Relaxed structures: Fm-3m TiN(100) on Pm-3m PrB6(111)

10 cells of TiN(100) on 3 of PrB6(111), with [01-1] along [10-1]; the film is strained by +1.5% and −2.3% in the plane and +0.3% along its normal. The learned potential PET-MAD placed the film on the substrate, for up to three pairs of terminations. DFT then relaxed up to 6 Å on each side of the interface, with the rest of the substrate held and the rest of the film rigid, and the same atoms of each slab alone.

The interface (90 B, 60 N, 15 Pr and 60 Ti atoms), relaxed in r2SCAN+rVV10:
225
Lattice="5.8479 0 0 -2.9239 15.1933 0 0 0 38.4" pbc="T T F"
B 0.807 0.465 7.544
B 5.043 0.464 7.55
B 2.927 4.136 7.546
B 2.119 5.528 7.55
B 3.731 5.529 7.544
B 0.003 9.2 7.546
B -0.805 10.592 7.55
B 0.807 10.594 7.544
B 2.927 14.265 7.546
Pr -0.007 3.375 7.956
Pr 2.917 8.44 7.956
Pr -0.007 13.504 7.956
B 2.065 1.194 8.282
B 3.784 1.193 8.283
B 2.924 2.679 8.278
B -0.859 6.258 8.282
B 0.861 6.257 8.283
B 0.001 7.743 8.278
B -2.063 11.322 8.283
B 2.065 11.323 8.282
B 2.924 12.808 8.278
B 2.924 0.69 9.764
B 2.056 2.191 9.761
B 3.789 2.19 9.763
B -0.001 5.754 9.764
B -0.868 7.255 9.761
B 0.865 7.254 9.763
B 2.924 10.819 9.764
B -2.059 12.319 9.763
B 2.056 12.32 9.761
Pr 2.926 5.059 10.319
Pr 0.002 10.124 10.319
Pr -2.922 15.188 10.319
B 0.877 2.871 10.737
B 4.968 2.872 10.739
B -0.003 4.393 10.74
B 2.044 7.936 10.739
B 3.801 7.936 10.737
B 2.921 9.458 10.74
B -0.88 13 10.739
B 0.877 13 10.737
B -0.003 14.522 10.74
B 0.001 2.368 12.181
B 0.873 3.881 12.18
B 4.973 3.882 12.181
B 2.925 7.433 12.181
B 2.049 8.946 12.181
B 3.797 8.946 12.18
B 0.001 12.497 12.181
B -0.875 14.011 12.181
B 0.873 14.01 12.18
Pr 2.924 1.688 12.694
Pr 0 6.753 12.694
Pr 2.924 11.817 12.694
B 2.047 4.553 13.138
B 3.8 4.553 13.138
B 2.924 6.073 13.129
B -0.883 9.643 13.147
B 0.882 9.643 13.148
B 0 1.01 13.17
B -0.001 11.164 13.174
B -2.044 14.677 13.168
B 2.042 14.677 13.168
B -0.001 9.113 14.542
B 0.879 0.49 14.612
B 4.966 0.49 14.611
B 2.923 4.043 14.569
B 2.044 5.573 14.561
B 3.801 5.573 14.561
B -0.885 10.62 14.616
B 0.882 10.62 14.617
B 2.924 14.132 14.594
Pr 2.922 8.402 15.019
Pr -0.002 3.405 15.103
Pr -0.001 13.48 15.105
B 2.924 2.703 15.546
B -0.878 6.267 15.508
B 0.875 6.268 15.507
B -0.001 7.768 15.468
B 2.042 1.185 15.595
B 3.803 1.184 15.595
B 2.924 12.769 15.581
B -2.052 11.231 15.66
B 2.048 11.231 15.661
B -0.878 7.333 16.931
B 0.873 7.332 16.933
B 2.047 2.256 17.025
B 3.799 2.256 17.025
B -0.002 5.814 16.974
B -2.048 12.342 17.048
B 2.044 12.343 17.046
B 2.922 0.726 17.066
B 2.921 10.831 17.248
Pr 2.92 5.19 17.283
Pr -0.001 0.142 17.398
Pr -0.001 10.049 17.373
B 2.115 8.054 17.727
B 3.728 8.055 17.726
B 0.825 3.008 17.829
B 5.02 3.005 17.833
B -0.837 13.09 17.85
B 0.833 13.09 17.848
B -0.002 4.455 17.876
B -0.002 14.506 17.946
B 2.92 9.463 18.421
N -0.003 9.594 20
N 2.922 9.587 20.022
N -0.001 0.413 20.053
N 2.923 6.396 20.093
N -0.002 6.506 20.15
Ti -1.446 7.973 20.055
Ti 1.44 7.981 20.053
N 2.922 0.462 20.222
Ti 1.461 1.961 20.241
Ti 4.381 1.962 20.239
N 2.922 3.446 20.174
Ti 1.418 4.927 20.239
Ti 4.427 4.926 20.237
N 2.922 12.609 20.195
Ti -1.437 14.091 20.225
Ti 1.433 14.092 20.225
Ti -1.461 11.174 20.253
Ti 1.458 11.174 20.252
N -0.002 12.599 20.316
N -0.002 3.435 20.374
Ti 2.922 6.522 22.22
N -1.466 8.02 22.176
N 1.462 8.02 22.177
Ti -0.002 9.513 22.206
Ti 2.923 9.514 22.227
N -1.464 11.058 22.245
N 1.46 11.057 22.244
Ti -0.002 0.424 22.276
Ti 2.923 0.427 22.298
N 1.463 1.94 22.273
N 4.381 1.94 22.273
Ti -0.002 3.448 22.34
Ti 2.922 3.459 22.303
N 1.464 4.99 22.27
N 4.38 4.99 22.269
Ti -0.001 6.535 22.269
Ti -0.002 12.585 22.33
Ti 2.921 12.605 22.302
N -1.467 14.107 22.285
N 1.463 14.107 22.285
Ti -1.467 8.029 24.339
Ti 1.464 8.031 24.339
Ti -1.466 11.043 24.347
Ti 1.463 11.044 24.348
N -0.001 0.427 24.407
N 2.922 0.429 24.415
Ti 1.458 1.946 24.378
Ti 4.386 1.947 24.378
N -0.002 3.472 24.435
N 2.922 3.47 24.417
Ti 1.459 4.999 24.364
Ti 4.385 4.998 24.366
N -0.002 6.514 24.396
N 2.922 6.515 24.382
N -0.002 9.537 24.374
N 2.922 9.537 24.36
N -0.002 12.58 24.429
N 2.922 12.575 24.413
Ti -1.465 14.102 24.377
Ti 1.462 14.103 24.377
Ti -0.002 0.429 26.514
Ti 2.922 0.429 26.514
N 1.461 1.947 26.484
N 4.385 1.947 26.484
Ti -0.002 3.467 26.514
Ti 2.922 3.467 26.514
N 1.461 4.986 26.484
N 4.385 4.986 26.484
Ti -0.002 6.506 26.514
Ti 2.922 6.506 26.514
N -1.463 8.024 26.484
N 1.461 8.024 26.484
Ti -0.002 9.545 26.514
Ti 2.922 9.545 26.514
N -1.462 11.063 26.484
N 1.461 11.063 26.484
Ti -0.002 12.583 26.514
Ti 2.922 12.583 26.514
N -1.462 14.102 26.484
N 1.461 14.102 26.484
N 0 0.427 28.616
N 2.924 0.427 28.616
Ti 1.46 1.946 28.597
Ti 4.384 1.946 28.597
N 0 3.466 28.616
N 2.924 3.466 28.616
Ti 1.46 4.985 28.597
Ti 4.384 4.985 28.597
N 0 6.505 28.616
N 2.924 6.505 28.616
Ti -1.464 8.024 28.597
Ti 1.46 8.024 28.597
N 0 9.543 28.616
N 2.924 9.543 28.616
Ti -1.464 11.062 28.597
Ti 1.46 11.062 28.597
N 0 12.582 28.616
N 2.924 12.582 28.616
Ti -1.464 14.101 28.597
Ti 1.46 14.101 28.597
Ti 0 0.426 30.601
Ti 2.924 0.426 30.601
Ti 0 3.465 30.601
Ti 2.924 3.465 30.601
Ti 0 6.504 30.601
Ti 2.924 6.504 30.601
Ti 0 9.542 30.601
Ti 2.924 9.542 30.601
Ti 0 12.581 30.601
Ti 2.924 12.581 30.601
N 1.463 1.948 30.786
N 4.387 1.948 30.786
N 1.463 4.987 30.786
N 4.387 4.987 30.786
N -1.461 8.025 30.786
N 1.463 8.025 30.786
N -1.461 11.064 30.786
N 1.463 11.064 30.786
N -1.461 14.102 30.786
N 1.463 14.102 30.786

The strained slab of Fm-3m TiN(100) alone (60 N and 60 Ti atoms), relaxed in r2SCAN+rVV10:
120
Lattice="5.8479 0 0 -2.9239 15.1933 0 0 0 24" pbc="T T F"
N 0.001 0.457 6.67
N 2.925 0.457 6.67
N 0.001 3.495 6.67
N 2.925 3.495 6.67
N 0.001 6.534 6.67
N 2.925 6.534 6.67
N 0.002 9.573 6.67
N 2.925 9.573 6.67
N 0.001 12.611 6.67
N 2.925 12.611 6.67
Ti 1.463 1.976 6.845
Ti 4.387 1.976 6.845
Ti 1.463 5.015 6.845
Ti 4.387 5.014 6.845
Ti -1.461 8.053 6.845
Ti 1.463 8.054 6.845
Ti -1.461 11.092 6.845
Ti 1.463 11.092 6.845
Ti -1.461 14.131 6.846
Ti 1.463 14.131 6.845
N 1.463 1.976 8.82
N 4.387 1.976 8.82
N 1.463 5.015 8.82
N 4.387 5.015 8.819
N -1.461 8.053 8.82
N 1.463 8.053 8.82
N -1.461 11.092 8.82
N 1.463 11.092 8.82
N -1.461 14.131 8.82
N 1.463 14.131 8.82
Ti 0.001 0.457 8.857
Ti 2.925 0.457 8.857
Ti 0.001 3.496 8.857
Ti 2.925 3.496 8.857
Ti 0.001 6.534 8.857
Ti 2.925 6.534 8.857
Ti 0.001 9.573 8.857
Ti 2.925 9.573 8.857
Ti 0.001 12.611 8.857
Ti 2.925 12.612 8.857
Ti 1.464 1.976 10.91
Ti 4.388 1.976 10.911
Ti 1.464 5.015 10.91
Ti 4.387 5.015 10.911
Ti -1.46 8.053 10.91
Ti 1.463 8.053 10.911
Ti -1.46 11.092 10.911
Ti 1.464 11.092 10.911
Ti -1.46 14.131 10.91
Ti 1.464 14.131 10.911
N 0.002 0.457 10.971
N 2.925 0.457 10.971
N 0.001 3.496 10.971
N 2.926 3.495 10.971
N 0.002 6.534 10.971
N 2.925 6.534 10.971
N 0.001 9.573 10.971
N 2.926 9.573 10.971
N 0.002 12.612 10.971
N 2.925 12.611 10.971
N 1.464 1.976 13.046
N 4.388 1.976 13.046
N 1.464 5.015 13.046
N 4.388 5.015 13.046
N -1.46 8.053 13.046
N 1.464 8.053 13.046
N -1.46 11.092 13.046
N 1.464 11.092 13.046
N -1.46 14.131 13.046
N 1.464 14.131 13.046
Ti 0.001 0.458 13.075
Ti 2.925 0.458 13.075
Ti 0.001 3.496 13.075
Ti 2.925 3.496 13.075
Ti 0.001 6.535 13.075
Ti 2.925 6.535 13.075
Ti 0.001 9.574 13.075
Ti 2.925 9.574 13.075
Ti 0.001 12.613 13.075
Ti 2.925 12.613 13.075
N 0.003 0.456 15.178
N 2.927 0.456 15.178
Ti 1.463 1.975 15.158
Ti 4.387 1.975 15.158
N 0.003 3.495 15.178
N 2.926 3.495 15.178
Ti 1.463 5.014 15.158
Ti 4.387 5.014 15.158
N 0.003 6.534 15.178
N 2.927 6.534 15.178
Ti -1.461 8.053 15.158
Ti 1.463 8.053 15.158
N 0.003 9.572 15.178
N 2.926 9.572 15.178
Ti -1.461 11.091 15.158
Ti 1.463 11.091 15.158
N 0.003 12.611 15.178
N 2.927 12.611 15.178
Ti -1.461 14.13 15.158
Ti 1.463 14.13 15.158
Ti 0.003 0.455 17.162
Ti 2.927 0.455 17.162
Ti 0.003 3.494 17.162
Ti 2.927 3.494 17.162
Ti 0.003 6.533 17.162
Ti 2.927 6.533 17.162
Ti 0.003 9.571 17.162
Ti 2.927 9.571 17.162
Ti 0.003 12.61 17.162
Ti 2.927 12.61 17.162
N 1.466 1.977 17.348
N 4.39 1.977 17.348
N 1.466 5.016 17.348
N 4.39 5.016 17.348
N -1.458 8.054 17.348
N 1.466 8.054 17.348
N -1.458 11.093 17.348
N 1.466 11.093 17.348
N -1.458 14.131 17.348
N 1.466 14.131 17.348
